Relaxed crystal structures

ThFeAl (C2/m), relaxed in r2SCAN:
{"group": "C2/m", "cell": {"a": 11.253, "b": 4.415, "c": 4.91, "beta": 102.65}, "sites": [["Th", "4i", 0.1312, 0, 0.314], ["Fe", "4i", 0.1964, 0, 0.8669], ["Al", "4i", 0.4137, 0, 0.1954]]}

ThFeAl (Imma), relaxed in r2SCAN:
{"group": "Imma", "cell": {"a": 5.564, "b": 5.488, "c": 7.669}, "sites": [["Th", "4e", 0, 0.25, 0.634], ["Fe", "4a", 0, 0, 0], ["Al", "4c", 0.25, 0.25, 0.25]]}
